Relaxed structures from a DFT study of Ni at the coincidence interface of Cu(111) with Ti-terminated TiN(111)

They can include metastable forms and reference structures, such as a clean host or a free molecule. Learned potentials proposed many of the starting structures, and made any amorphous part.

A periodic cell (Cu83N27NiTi36), relaxed in r2SCAN with the first 30 atoms held:
147
Lattice="7.5849 4.3791 0 -7.5849 4.3791 0 0 0 24.2582" pbc="T T T"
N 0.834 1.48 19.421
N -1.695 2.94 19.379
N 3.362 2.94 19.379
N -4.223 4.399 19.422
N 0.834 4.399 19.422
N 5.89 4.399 19.422
N -1.695 5.859 19.421
N 3.362 5.859 19.421
N 0.834 7.319 19.379
Ti -2.522 1.507 20.564
Ti 2.535 1.507 20.564
Ti -0.041 2.94 20.564
Ti 5.016 2.94 20.564
Ti -2.522 4.372 20.564
Ti 2.535 4.372 20.564
Ti 0.006 5.886 20.564
Ti 2.488 7.319 20.564
Ti 0.006 8.751 20.564
Cu -0.501 0.865 22.843
Cu -4.088 2.943 22.843
Cu -1.695 2.94 22.771
Cu 0.969 2.943 22.843
Cu 3.362 2.94 22.771
Cu -5.552 5.01 22.843
Cu -0.495 5.01 22.843
Cu 4.561 5.01 22.843
Cu -3.029 5.244 22.843
Cu 2.027 5.244 22.843
Cu -1.56 7.322 22.843
Cu 0.834 7.319 22.771
Cu -2.934 2.187 0.656
Cu -0.42 2.238 0.656
Cu 2.122 2.187 0.655
Cu -6.778 4.391 0.656
Cu -4.22 4.398 0.661
Cu -1.722 4.391 0.657
Cu 0.836 4.399 0.661
Cu 3.335 4.391 0.656
Cu 5.893 4.399 0.661
Cu -2.948 6.618 0.656
Cu -0.406 6.566 0.655
Cu 2.109 6.617 0.656
Cu -1.685 1.479 2.723
Cu 0.838 1.477 2.717
Cu -5.485 3.672 2.723
Cu -2.958 3.662 2.724
Cu -0.429 3.672 2.724
Cu 2.098 3.662 2.723
Cu 4.628 3.673 2.722
Cu -4.213 5.857 2.722
Cu -1.691 5.857 2.717
Cu 0.842 5.858 2.723
Cu 3.366 5.856 2.717
Cu -0.429 8.042 2.723
Cu -0.422 0.748 4.786
Cu -4.216 2.937 4.787
Cu -1.687 2.939 4.787
Cu 0.839 2.937 4.787
Cu 3.369 2.939 4.782
Cu -5.477 5.128 4.784
Cu -2.95 5.126 4.786
Cu -0.423 5.129 4.786
Cu 2.104 5.126 4.785
Cu 4.634 5.13 4.786
Cu -1.689 7.319 4.786
Cu 0.841 7.318 4.785
Cu 2.108 2.213 6.844
Cu -6.733 4.399 6.846
Cu 3.378 4.398 6.845
Cu -2.951 6.584 6.845
Cu -0.423 6.593 6.846
Cu 2.106 6.582 6.846
Cu -2.949 2.214 6.853
Cu -0.423 2.204 6.853
Cu -4.208 4.395 6.859
Cu -1.678 4.397 6.853
Cu 0.841 4.396 6.859
Cu 5.902 4.402 6.859
Cu -1.711 1.497 8.931
Cu 0.849 1.477 8.902
Cu -5.465 3.636 8.913
Cu -0.421 3.631 8.932
Cu 4.646 3.639 8.911
Cu -2.915 3.682 8.932
Cu 2.13 3.687 8.911
Cu -4.237 5.864 8.909
Cu -1.681 5.86 8.902
Cu 0.816 5.864 8.912
Cu 3.373 5.857 8.903
Cu -0.396 8.069 8.913
Cu -0.47 0.866 10.975
Cu -4.078 2.93 10.98
Cu 0.963 2.936 10.971
Cu -5.532 5.02 10.974
Cu -0.483 5.017 10.974
Cu 4.587 5.028 10.966
Cu -2.996 5.229 10.966
Cu 2.057 5.238 10.976
Cu -1.556 7.314 10.98
Cu 3.377 2.938 11.069
Cu 0.848 7.317 11.066
Ni -1.68 2.939 11.176
Ti -2.516 1.516 13.243
Ti -0.049 2.934 13.243
Ti -2.512 4.36 13.242
Ti 2.537 1.508 13.265
Ti 5.017 2.935 13.267
Ti 2.539 4.366 13.265
Ti 0.01 5.888 13.262
Ti 2.487 7.315 13.263
Ti 0.011 8.744 13.261
N -0.845 1.467 14.417
N -3.39 2.938 14.418
N 1.668 2.937 14.418
N -5.901 4.407 14.42
N -0.844 4.407 14.416
N 4.212 4.406 14.417
N -3.373 5.847 14.417
N 1.683 5.847 14.42
N -0.862 7.316 14.422
Ti 0.836 1.48 15.638
Ti -1.693 2.939 15.638
Ti 3.364 2.939 15.646
Ti -4.22 4.399 15.637
Ti 0.836 4.396 15.637
Ti 5.89 4.399 15.637
Ti -1.694 5.857 15.639
Ti 3.365 5.856 15.638
Ti 0.836 7.318 15.646
N -0.009 0.019 16.912
N -2.536 1.479 16.911
N 2.52 1.478 16.912
N -5.064 2.938 16.912
N -0.009 2.938 16.911
N 5.048 2.938 16.913
N -2.537 4.398 16.912
N 2.52 4.398 16.913
N -0.008 5.857 16.912
Ti -0.85 1.475 18.184
Ti -3.385 2.939 18.183
Ti 1.672 2.939 18.184
Ti -5.906 4.403 18.184
Ti -0.85 4.402 18.183
Ti 4.207 4.402 18.185
Ti -3.378 5.854 18.185
Ti 1.678 5.854 18.184
Ti -0.857 7.318 18.184

A periodic cell (Cu83N27NiTi36), relaxed in r2SCAN with the first 30 atoms held:
147
Lattice="7.5849 4.3791 0 -7.5849 4.3791 0 0 0 24.2582" pbc="T T T"
N 0.834 1.48 19.421
N -1.695 2.94 19.379
N 3.362 2.94 19.379
N -4.223 4.399 19.422
N 0.834 4.399 19.422
N 5.89 4.399 19.422
N -1.695 5.859 19.421
N 3.362 5.859 19.421
N 0.834 7.319 19.379
Ti -2.522 1.507 20.564
Ti 2.535 1.507 20.564
Ti -0.041 2.94 20.564
Ti 5.016 2.94 20.564
Ti -2.522 4.372 20.564
Ti 2.535 4.372 20.564
Ti 0.006 5.886 20.564
Ti 2.488 7.319 20.564
Ti 0.006 8.751 20.564
Cu -0.501 0.865 22.843
Cu -4.088 2.943 22.843
Cu -1.695 2.94 22.771
Cu 0.969 2.943 22.843
Cu 3.362 2.94 22.771
Cu -5.552 5.01 22.843
Cu -0.495 5.01 22.843
Cu 4.561 5.01 22.843
Cu -3.029 5.244 22.843
Cu 2.027 5.244 22.843
Cu -1.56 7.322 22.843
Cu 0.834 7.319 22.771
Cu -2.946 2.184 0.656
Cu -0.431 2.236 0.657
Cu 2.111 2.184 0.657
Cu -6.789 4.389 0.656
Cu -4.231 4.396 0.661
Cu -1.732 4.389 0.656
Cu 0.825 4.397 0.661
Cu 3.324 4.388 0.656
Cu 5.882 4.396 0.661
Cu -2.959 6.616 0.656
Cu -0.417 6.564 0.656
Cu 2.097 6.616 0.656
Cu -1.707 1.474 2.724
Cu 0.816 1.473 2.718
Cu -5.506 3.669 2.724
Cu -2.979 3.658 2.723
Cu -0.45 3.668 2.724
Cu 2.077 3.658 2.725
Cu 4.606 3.668 2.724
Cu -4.234 5.853 2.723
Cu -1.711 5.852 2.717
Cu 0.822 5.854 2.724
Cu 3.344 5.852 2.716
Cu -0.451 8.038 2.723
Cu -0.454 0.742 4.788
Cu -4.248 2.932 4.785
Cu -1.717 2.931 4.787
Cu 0.808 2.932 4.791
Cu 3.337 2.931 4.787
Cu -5.51 5.125 4.787
Cu -2.98 5.119 4.785
Cu -0.452 5.122 4.786
Cu 2.074 5.12 4.787
Cu 4.601 5.122 4.786
Cu -1.719 7.311 4.785
Cu 0.81 7.314 4.785
Cu -2.993 2.204 6.847
Cu -1.713 4.387 6.849
Cu -2.991 6.574 6.844
Cu -0.462 6.585 6.845
Cu 2.064 6.576 6.846
Cu -0.462 2.196 6.857
Cu 2.063 2.206 6.858
Cu -6.774 4.396 6.852
Cu -4.251 4.389 6.852
Cu 0.805 4.388 6.863
Cu 3.333 4.386 6.852
Cu 5.859 4.39 6.855
Cu -1.765 1.475 8.915
Cu 0.792 1.477 8.931
Cu -5.514 3.633 8.912
Cu -0.45 3.625 8.936
Cu 4.593 3.627 8.913
Cu -2.969 3.678 8.909
Cu 2.072 3.671 8.939
Cu -1.732 5.845 8.901
Cu 3.32 5.844 8.902
Cu -4.288 5.855 8.91
Cu 0.767 5.859 8.912
Cu -0.443 8.058 8.907
Cu -0.539 0.841 10.978
Cu -4.14 2.917 10.964
Cu -5.601 5.026 10.981
Cu -0.541 5.013 10.982
Cu 4.51 5.008 10.984
Cu -3.067 5.222 10.979
Cu 1.981 5.201 10.978
Cu -1.607 7.299 10.964
Cu -1.73 2.927 11.064
Ni 0.907 2.912 11.064
Cu 3.311 2.924 11.068
Cu 0.807 7.307 11.065
Ti -0.025 2.937 13.221
Ti -2.516 1.503 13.265
Ti 2.537 1.508 13.259
Ti 5.018 2.937 13.259
Ti -7.566 4.371 13.26
Ti -2.513 4.372 13.265
Ti 2.541 4.368 13.26
Ti 0.015 5.883 13.261
Ti 2.492 7.315 13.262
N -0.84 1.47 14.415
N -3.385 2.938 14.418
N 1.672 2.938 14.423
N -5.897 4.407 14.419
N -0.84 4.406 14.415
N 4.215 4.405 14.421
N -3.37 5.849 14.42
N 1.688 5.847 14.42
N -0.857 7.317 14.413
Ti 0.836 1.478 15.636
Ti -1.687 2.939 15.64
Ti 3.373 2.939 15.648
Ti -4.218 4.399 15.638
Ti 0.836 4.399 15.635
Ti 5.895 4.395 15.637
Ti -1.69 5.861 15.638
Ti 3.367 5.858 15.639
Ti 0.839 7.318 15.645
N -0.006 0.02 16.912
N -2.533 1.479 16.911
N 2.522 1.479 16.912
N -5.063 2.939 16.912
N -0.006 2.939 16.911
N 5.051 2.939 16.914
N -2.534 4.398 16.911
N 2.521 4.398 16.912
N -0.006 5.858 16.912
Ti -0.849 1.475 18.184
Ti -3.384 2.939 18.184
Ti 1.672 2.939 18.183
Ti -5.905 4.403 18.184
Ti -0.849 4.403 18.183
Ti 4.208 4.403 18.184
Ti -3.377 5.854 18.184
Ti 1.68 5.854 18.184
Ti -0.857 7.318 18.183

A periodic cell (Cu83N27NiTi36), relaxed in r2SCAN with the first 30 atoms held:
147
Lattice="7.5849 4.3791 0 -7.5849 4.3791 0 0 0 24.2582" pbc="T T T"
N 0.834 1.48 19.421
N -1.695 2.94 19.379
N 3.362 2.94 19.379
N -4.223 4.399 19.422
N 0.834 4.399 19.422
N 5.89 4.399 19.422
N -1.695 5.859 19.421
N 3.362 5.859 19.421
N 0.834 7.319 19.379
Ti -2.522 1.507 20.564
Ti 2.535 1.507 20.564
Ti -0.041 2.94 20.564
Ti 5.016 2.94 20.564
Ti -2.522 4.372 20.564
Ti 2.535 4.372 20.564
Ti 0.006 5.886 20.564
Ti 2.488 7.319 20.564
Ti 0.006 8.751 20.564
Cu -0.501 0.865 22.843
Cu -4.088 2.943 22.843
Cu -1.695 2.94 22.771
Cu 0.969 2.943 22.843
Cu 3.362 2.94 22.771
Cu -5.552 5.01 22.843
Cu -0.495 5.01 22.843
Cu 4.561 5.01 22.843
Cu -3.029 5.244 22.843
Cu 2.027 5.244 22.843
Cu -1.56 7.322 22.843
Cu 0.834 7.319 22.771
Cu -2.934 2.187 0.655
Cu -0.419 2.239 0.655
Cu 2.123 2.187 0.655
Cu -6.778 4.391 0.656
Cu -4.22 4.399 0.66
Cu -1.721 4.391 0.656
Cu 0.837 4.399 0.661
Cu 3.335 4.391 0.656
Cu 5.893 4.399 0.661
Cu -2.947 6.618 0.656
Cu -0.406 6.567 0.655
Cu 2.11 6.618 0.655
Cu -1.684 1.479 2.722
Cu 0.839 1.478 2.716
Cu -5.484 3.673 2.722
Cu -2.956 3.662 2.722
Cu -0.428 3.673 2.722
Cu 2.099 3.663 2.723
Cu 4.628 3.672 2.722
Cu -4.213 5.858 2.722
Cu -1.69 5.857 2.716
Cu 0.844 5.859 2.722
Cu 3.367 5.857 2.716
Cu -0.429 8.042 2.723
Cu -0.421 0.748 4.786
Cu -4.214 2.939 4.784
Cu -1.683 2.938 4.786
Cu 0.842 2.939 4.786
Cu 3.369 2.938 4.786
Cu -5.477 5.13 4.785
Cu -2.949 5.127 4.784
Cu -0.42 5.131 4.783
Cu 2.107 5.128 4.784
Cu 4.636 5.129 4.783
Cu -1.688 7.318 4.785
Cu 0.843 7.321 4.786
Cu -2.947 2.213 6.845
Cu -1.674 4.399 6.845
Cu 3.378 4.398 6.844
Cu -2.951 6.582 6.845
Cu -0.421 6.596 6.845
Cu 2.108 6.586 6.845
Cu -0.414 2.201 6.854
Cu 2.101 2.211 6.854
Cu -6.733 4.406 6.854
Cu -4.209 4.398 6.851
Cu 0.846 4.401 6.851
Cu 5.901 4.398 6.852
Cu -1.697 1.488 8.907
Ni 0.847 1.48 8.898
Cu -5.473 3.65 8.907
Cu -0.404 3.63 8.909
Cu 4.644 3.638 8.909
Cu -2.923 3.688 8.91
Cu 2.126 3.678 8.908
Cu -4.248 5.865 8.909
Cu -1.681 5.859 8.9
Cu 0.819 5.868 8.909
Cu 3.376 5.859 8.9
Cu -0.391 8.078 8.91
Cu -0.464 0.866 10.96
Cu -4.086 2.937 10.975
Cu 0.975 2.928 10.964
Cu -5.54 5.024 10.958
Cu -0.479 5.017 10.969
Cu 4.582 5.023 10.969
Cu -3.001 5.244 10.971
Cu 2.058 5.238 10.971
Cu -1.551 7.316 10.974
Cu -1.683 2.938 11.063
Cu 3.377 2.942 11.064
Cu 0.85 7.316 11.064
Ti -2.519 1.506 13.262
Ti 2.537 1.505 13.257
Ti -0.037 2.935 13.258
Ti 5.017 2.935 13.258
Ti -2.517 4.367 13.258
Ti 2.539 4.367 13.262
Ti 0.009 5.886 13.258
Ti 2.49 7.314 13.263
Ti 0.01 8.748 13.258
N -0.845 1.468 14.419
N -3.389 2.937 14.42
N 1.668 2.937 14.419
N -5.901 4.406 14.418
N -0.844 4.405 14.416
N 4.212 4.406 14.418
N -3.374 5.847 14.417
N 1.683 5.847 14.419
N -0.86 7.317 14.418
Ti 0.836 1.478 15.638
Ti -1.693 2.939 15.645
Ti 3.364 2.938 15.645
Ti -4.22 4.398 15.637
Ti 0.835 4.398 15.638
Ti 5.892 4.397 15.638
Ti -1.693 5.857 15.637
Ti 3.364 5.857 15.639
Ti 0.836 7.317 15.645
N -0.008 0.019 16.912
N -2.536 1.479 16.912
N 2.52 1.479 16.912
N -5.065 2.939 16.912
N -0.008 2.938 16.912
N 5.048 2.938 16.912
N -2.537 4.398 16.912
N 2.52 4.398 16.912
N -0.008 5.858 16.912
Ti -0.85 1.475 18.184
Ti -3.385 2.939 18.184
Ti 1.671 2.938 18.184
Ti -5.906 4.403 18.184
Ti -0.85 4.403 18.184
Ti 4.207 4.403 18.184
Ti -3.378 5.854 18.184
Ti 1.679 5.854 18.185
Ti -0.857 7.318 18.184

A periodic cell (Cu83N27NiTi36), relaxed in r2SCAN with the first 30 atoms held:
147
Lattice="7.5849 4.3791 0 -7.5849 4.3791 0 0 0 24.2582" pbc="T T T"
N 0.834 1.48 19.421
N -1.695 2.94 19.379
N 3.362 2.94 19.379
N -4.223 4.399 19.422
N 0.834 4.399 19.422
N 5.89 4.399 19.422
N -1.695 5.859 19.421
N 3.362 5.859 19.421
N 0.834 7.319 19.379
Ti -2.522 1.507 20.564
Ti 2.535 1.507 20.564
Ti -0.041 2.94 20.564
Ti 5.016 2.94 20.564
Ti -2.522 4.372 20.564
Ti 2.535 4.372 20.564
Ti 0.006 5.886 20.564
Ti 2.488 7.319 20.564
Ti 0.006 8.751 20.564
Cu -0.501 0.865 22.843
Cu -4.088 2.943 22.843
Cu -1.695 2.94 22.771
Cu 0.969 2.943 22.843
Cu 3.362 2.94 22.771
Cu -5.552 5.01 22.843
Cu -0.495 5.01 22.843
Cu 4.561 5.01 22.843
Cu -3.029 5.244 22.843
Cu 2.027 5.244 22.843
Cu -1.56 7.322 22.843
Cu 0.834 7.319 22.771
Cu -2.937 2.189 0.656
Cu -0.422 2.24 0.655
Cu 2.12 2.189 0.655
Cu -6.78 4.393 0.656
Cu -4.223 4.4 0.66
Cu -1.724 4.393 0.656
Cu 0.834 4.401 0.66
Cu 3.333 4.392 0.656
Cu 5.89 4.401 0.66
Cu -2.95 6.62 0.655
Cu -0.408 6.568 0.656
Cu 2.106 6.62 0.655
Cu -1.69 1.482 2.722
Cu 0.833 1.481 2.715
Cu -5.49 3.676 2.722
Cu -2.963 3.666 2.723
Cu -0.433 3.676 2.722
Cu 2.094 3.666 2.722
Cu 4.624 3.676 2.722
Cu -4.217 5.861 2.721
Cu -1.695 5.86 2.716
Cu 0.838 5.861 2.722
Cu 3.361 5.86 2.715
Cu -0.434 8.046 2.722
Cu -0.428 0.755 4.786
Cu -4.223 2.943 4.785
Cu -1.693 2.944 4.785
Cu 0.833 2.944 4.785
Cu 3.364 2.944 4.782
Cu -5.484 5.135 4.782
Cu -2.955 5.131 4.786
Cu -0.429 5.135 4.784
Cu 2.098 5.131 4.786
Cu 4.628 5.135 4.783
Cu -1.694 7.324 4.785
Cu 0.835 7.324 4.784
Cu -2.961 2.22 6.844
Cu 2.098 2.221 6.842
Cu -6.742 4.408 6.844
Cu 3.368 4.404 6.844
Cu -2.958 6.59 6.844
Cu -0.431 6.602 6.845
Cu 2.095 6.589 6.845
Cu -0.431 2.217 6.851
Cu -4.219 4.404 6.853
Cu -1.681 4.403 6.851
Cu 0.828 4.402 6.859
Cu 5.892 4.408 6.853
Cu -1.713 1.508 8.908
Cu 0.826 1.5 8.898
Cu -5.48 3.646 8.908
Cu 4.632 3.648 8.908
Cu -2.925 3.697 8.908
Ni -0.427 3.652 8.898
Cu 2.106 3.699 8.905
Cu -4.253 5.875 8.908
Cu -1.691 5.859 8.901
Cu 0.8 5.864 8.911
Cu 3.364 5.866 8.902
Cu -0.407 8.076 8.908
Cu -0.485 0.865 10.975
Cu -4.089 2.948 10.972
Cu -1.681 2.948 11.047
Cu 0.946 2.953 10.955
Cu -5.556 5.032 10.968
Cu -0.495 5.025 10.962
Cu 4.565 5.027 10.971
Cu 2.045 5.248 10.976
Cu -3.017 5.251 10.975
Cu -1.566 7.322 10.971
Cu 3.356 2.948 11.063
Cu 0.839 7.324 11.064
Ti -2.517 1.506 13.261
Ti 2.539 1.504 13.259
Ti -0.038 2.933 13.253
Ti 5.018 2.933 13.26
Ti -2.515 4.366 13.26
Ti 2.541 4.368 13.262
Ti 0.011 5.884 13.262
Ti 2.49 7.312 13.259
Ti 0.012 8.745 13.261
N -0.843 1.468 14.418
N -3.388 2.936 14.419
N 1.669 2.936 14.417
N -5.9 4.405 14.418
N -0.842 4.405 14.417
N 4.214 4.405 14.419
N -3.372 5.846 14.419
N 1.685 5.846 14.42
N -0.86 7.315 14.419
Ti 0.837 1.478 15.638
Ti -1.691 2.938 15.645
Ti 3.366 2.938 15.645
Ti -4.22 4.397 15.637
Ti 0.836 4.396 15.637
Ti 5.893 4.396 15.638
Ti -1.692 5.857 15.639
Ti 3.365 5.857 15.639
Ti 0.837 7.317 15.646
N -0.008 0.019 16.912
N -2.535 1.478 16.912
N 2.521 1.478 16.912
N -5.064 2.938 16.913
N -0.007 2.938 16.912
N 5.049 2.938 16.912
N -2.536 4.397 16.912
N 2.521 4.397 16.912
N -0.007 5.857 16.912
Ti -0.849 1.475 18.184
Ti -3.385 2.938 18.184
Ti 1.672 2.938 18.184
Ti -5.906 4.402 18.184
Ti -0.849 4.402 18.184
Ti 4.207 4.402 18.184
Ti -3.378 5.854 18.184
Ti 1.679 5.854 18.185
Ti -0.857 7.318 18.184

A periodic cell (Cu84N27NiTi36), relaxed in r2SCAN with the first 30 atoms held:
148
Lattice="7.5849 4.3791 0 -7.5849 4.3791 0 0 0 24.2582" pbc="T T T"
N 0.834 1.48 19.421
N -1.695 2.94 19.379
N 3.362 2.94 19.379
N -4.223 4.399 19.422
N 0.834 4.399 19.422
N 5.89 4.399 19.422
N -1.695 5.859 19.421
N 3.362 5.859 19.421
N 0.834 7.319 19.379
Ti -2.522 1.507 20.564
Ti 2.535 1.507 20.564
Ti -0.041 2.94 20.564
Ti 5.016 2.94 20.564
Ti -2.522 4.372 20.564
Ti 2.535 4.372 20.564
Ti 0.006 5.886 20.564
Ti 2.488 7.319 20.564
Ti 0.006 8.751 20.564
Cu -0.501 0.865 22.843
Cu -4.088 2.943 22.843
Cu -1.695 2.94 22.771
Cu 0.969 2.943 22.843
Cu 3.362 2.94 22.771
Cu -5.552 5.01 22.843
Cu -0.495 5.01 22.843
Cu 4.561 5.01 22.843
Cu -3.029 5.244 22.843
Cu 2.027 5.244 22.843
Cu -1.56 7.322 22.843
Cu 0.834 7.319 22.771
Cu -2.93 2.184 0.641
Cu -0.416 2.238 0.644
Cu 2.124 2.185 0.644
Cu -6.777 4.39 0.645
Cu -4.217 4.398 0.647
Cu -1.72 4.389 0.642
Cu 0.838 4.398 0.647
Cu 3.335 4.388 0.642
Cu 5.895 4.397 0.647
Cu -2.946 6.617 0.642
Cu -0.403 6.565 0.641
Cu 2.112 6.619 0.642
Cu -1.68 1.473 2.699
Cu 0.841 1.475 2.698
Cu -5.48 3.674 2.7
Cu -2.952 3.659 2.696
Cu -0.424 3.669 2.699
Cu 2.098 3.661 2.699
Cu 4.628 3.669 2.697
Cu -4.212 5.855 2.699
Cu -1.687 5.855 2.687
Cu 0.847 5.859 2.696
Cu 3.37 5.855 2.686
Cu -0.426 8.042 2.7
Cu -4.207 2.933 4.745
Cu -1.679 2.927 4.749
Cu -2.947 5.123 4.742
Cu -0.418 5.127 4.741
Cu 2.109 5.13 4.744
Cu 4.634 5.122 4.744
Cu -1.686 7.315 4.743
Cu 0.85 7.324 4.749
Cu -0.416 0.745 4.761
Cu 0.843 2.932 4.762
Cu 3.363 2.936 4.75
Cu -5.477 5.128 4.762
Cu -2.943 2.195 6.799
Cu -0.406 2.199 6.834
Cu 2.104 2.203 6.835
Cu -6.733 4.406 6.835
Cu -4.209 4.384 6.798
Cu -1.672 4.381 6.778
Cu 0.861 4.399 6.798
Cu 3.369 4.401 6.8
Cu 5.897 4.403 6.8
Cu -2.959 6.587 6.779
Cu -0.405 6.599 6.778
Cu 2.123 6.591 6.799
Cu -1.677 5.854 8.748
Cu -2.926 3.644 8.827
Cu -0.35 3.689 8.842
Cu 4.623 3.662 8.831
Cu -4.212 5.787 8.843
Cu 0.861 5.876 8.827
Cu -0.466 8.083 8.846
Cu -1.698 1.525 8.881
Cu -5.501 3.618 8.883
Cu 2.173 3.66 8.883
Cu 3.38 5.853 8.892
Cu 0.855 1.474 8.982
Cu -2.74 4.997 10.838
Cu -0.406 5.359 10.835
Cu -1.889 7.197 10.845
Cu 3.212 2.381 11.043
Cu -3.389 2.577 11.047
Cu -1.129 3.067 11.037
Cu 3.913 4.583 11.049
Cu 2.006 6.011 11.048
Cu 0.454 7.726 11.046
Cu 1.257 3.754 11.093
Cu -4.964 4.356 11.096
Cu 6.239 5.065 11.096
Ni 0.841 1.47 11.405
Ti 0 0.033 13.29
Ti -2.534 1.479 13.274
Ti 2.504 1.474 13.289
Ti -5.067 2.935 13.274
Ti 0.005 2.922 13.288
Ti 5.026 2.951 13.254
Ti -2.536 4.367 13.252
Ti 2.525 4.393 13.274
Ti 0.017 5.87 13.251
N -3.38 2.937 14.433
N -0.849 4.407 14.41
N 4.208 4.397 14.434
N -3.37 5.849 14.412
N 1.678 5.854 14.433
N -0.86 7.311 14.413
N -0.853 1.479 14.451
N 1.682 2.938 14.451
N -5.907 4.392 14.451
Ti -4.214 4.397 15.649
Ti 0.833 4.404 15.649
Ti 5.888 4.392 15.649
Ti -1.693 5.856 15.631
Ti 3.364 5.857 15.645
Ti 0.835 1.478 15.663
Ti -1.695 2.945 15.655
Ti 3.371 2.936 15.655
Ti 0.831 7.311 15.655
N -0.01 0.016 16.923
N -2.535 1.479 16.918
N 2.524 1.478 16.923
N -5.066 2.939 16.918
N -0.01 2.941 16.923
N 5.05 2.935 16.917
N -2.535 4.4 16.918
N 2.52 4.397 16.918
N -0.011 5.858 16.917
Ti -0.85 1.475 18.19
Ti -3.385 2.938 18.187
Ti 1.672 2.939 18.189
Ti -5.906 4.402 18.19
Ti -0.849 4.404 18.187
Ti 4.207 4.402 18.187
Ti -3.377 5.853 18.188
Ti 1.679 5.854 18.187
Ti -0.858 7.316 18.187

A periodic cell (Cu84N27NiTi36), relaxed in r2SCAN with the first 30 atoms held:
148
Lattice="7.5849 4.3791 0 -7.5849 4.3791 0 0 0 24.2582" pbc="T T T"
N 0.834 1.48 19.421
N -1.695 2.94 19.379
N 3.362 2.94 19.379
N -4.223 4.399 19.422
N 0.834 4.399 19.422
N 5.89 4.399 19.422
N -1.695 5.859 19.421
N 3.362 5.859 19.421
N 0.834 7.319 19.379
Ti -2.522 1.507 20.564
Ti 2.535 1.507 20.564
Ti -0.041 2.94 20.564
Ti 5.016 2.94 20.564
Ti -2.522 4.372 20.564
Ti 2.535 4.372 20.564
Ti 0.006 5.886 20.564
Ti 2.488 7.319 20.564
Ti 0.006 8.751 20.564
Cu -0.501 0.865 22.843
Cu -4.088 2.943 22.843
Cu -1.695 2.94 22.771
Cu 0.969 2.943 22.843
Cu 3.362 2.94 22.771
Cu -5.552 5.01 22.843
Cu -0.495 5.01 22.843
Cu 4.561 5.01 22.843
Cu -3.029 5.244 22.843
Cu 2.027 5.244 22.843
Cu -1.56 7.322 22.843
Cu 0.834 7.319 22.771
Cu -2.931 2.188 0.642
Cu -0.417 2.241 0.644
Cu 2.125 2.188 0.644
Cu -6.777 4.393 0.645
Cu -4.218 4.401 0.648
Cu -1.721 4.392 0.644
Cu 0.838 4.401 0.645
Cu 3.336 4.393 0.644
Cu 5.894 4.402 0.648
Cu -2.946 6.621 0.642
Cu -0.404 6.568 0.642
Cu 2.111 6.622 0.643
Cu -1.682 1.483 2.7
Cu 0.843 1.482 2.695
Cu -5.481 3.679 2.702
Cu -2.955 3.666 2.701
Cu -0.424 3.676 2.697
Cu 2.1 3.669 2.698
Cu 4.629 3.676 2.699
Cu -4.21 5.862 2.701
Cu -1.689 5.86 2.691
Cu 0.844 5.864 2.696
Cu 3.368 5.863 2.691
Cu -0.428 8.047 2.699
Cu -0.419 5.131 4.746
Cu 2.104 5.138 4.748
Cu 4.633 5.134 4.747
Cu -1.685 7.32 4.745
Cu 0.844 7.328 4.748
Cu -0.416 0.757 4.751
Cu -4.214 2.945 4.756
Cu -1.679 2.943 4.75
Cu 0.848 2.945 4.754
Cu 3.368 2.945 4.75
Cu -5.472 5.137 4.762
Cu -2.947 5.128 4.754
Cu -2.936 2.227 6.795
Cu -0.396 2.225 6.809
Cu 2.109 2.223 6.825
Cu -6.727 4.407 6.81
Cu -4.203 4.405 6.826
Cu -1.671 4.402 6.808
Cu 0.85 4.407 6.817
Cu 3.356 4.411 6.796
Cu 5.905 4.406 6.783
Cu -2.954 6.594 6.789
Cu -0.409 6.581 6.79
Cu 2.106 6.596 6.808
Cu -1.638 1.509 8.803
Cu 4.595 3.697 8.795
Cu -1.71 5.896 8.823
Cu 3.423 5.888 8.828
Cu -0.412 8.008 8.798
Cu 0.854 1.447 8.898
Cu -5.445 3.616 8.876
Cu -2.893 3.726 8.885
Cu -0.399 3.704 8.9
Cu 2.075 3.673 8.916
Cu 0.866 5.838 8.902
Cu -4.263 5.884 8.874
Cu -0.402 0.524 10.848
Cu 4.8 5.252 10.843
Cu -1.902 7.396 10.838
Cu -1.14 2.724 11.023
Cu 3.259 3.506 11.029
Cu 0.372 6.94 11.034
Cu 0.83 4.385 11.076
Cu -1.381 5.068 11.076
Cu 2.518 5.963 11.076
Ni 1.335 2.14 11.225
Cu -3.428 3.249 11.161
Cu -5.613 4.276 11.15
Cu -3.644 5.646 11.156
Ti -2.542 1.502 13.256
Ti 2.511 1.489 13.277
Ti -5.071 2.929 13.3
Ti 0.01 2.942 13.262
Ti 5.027 2.921 13.253
Ti -7.568 4.383 13.252
Ti -2.53 4.391 13.305
Ti 2.503 4.393 13.276
Ti -0.001 5.838 13.278
N -0.847 1.473 14.406
N -3.38 2.934 14.448
N -5.908 4.398 14.443
N -0.846 4.394 14.447
N 4.206 4.4 14.408
N -3.375 5.858 14.445
N 1.672 5.852 14.446
N -0.856 7.312 14.406
N 1.677 2.942 14.454
Ti 0.831 1.473 15.646
Ti 5.891 4.396 15.627
Ti -1.692 5.864 15.649
Ti 3.367 5.855 15.649
Ti -1.691 2.93 15.653
Ti 3.373 2.941 15.654
Ti -4.222 4.398 15.654
Ti 0.833 4.401 15.661
Ti 0.827 7.318 15.654
N -0.012 0.019 16.916
N -2.534 1.475 16.916
N 2.519 1.481 16.92
N -5.067 2.937 16.92
N -0.01 2.936 16.922
N 5.05 2.941 16.917
N -2.534 4.397 16.92
N 2.521 4.396 16.922
N -0.009 5.859 16.924
Ti -0.85 1.473 18.187
Ti -3.385 2.938 18.189
Ti 1.671 2.938 18.189
Ti -5.907 4.403 18.189
Ti -0.85 4.402 18.191
Ti 4.208 4.403 18.186
Ti -3.378 5.854 18.19
Ti 1.679 5.854 18.19
Ti -0.858 7.318 18.187
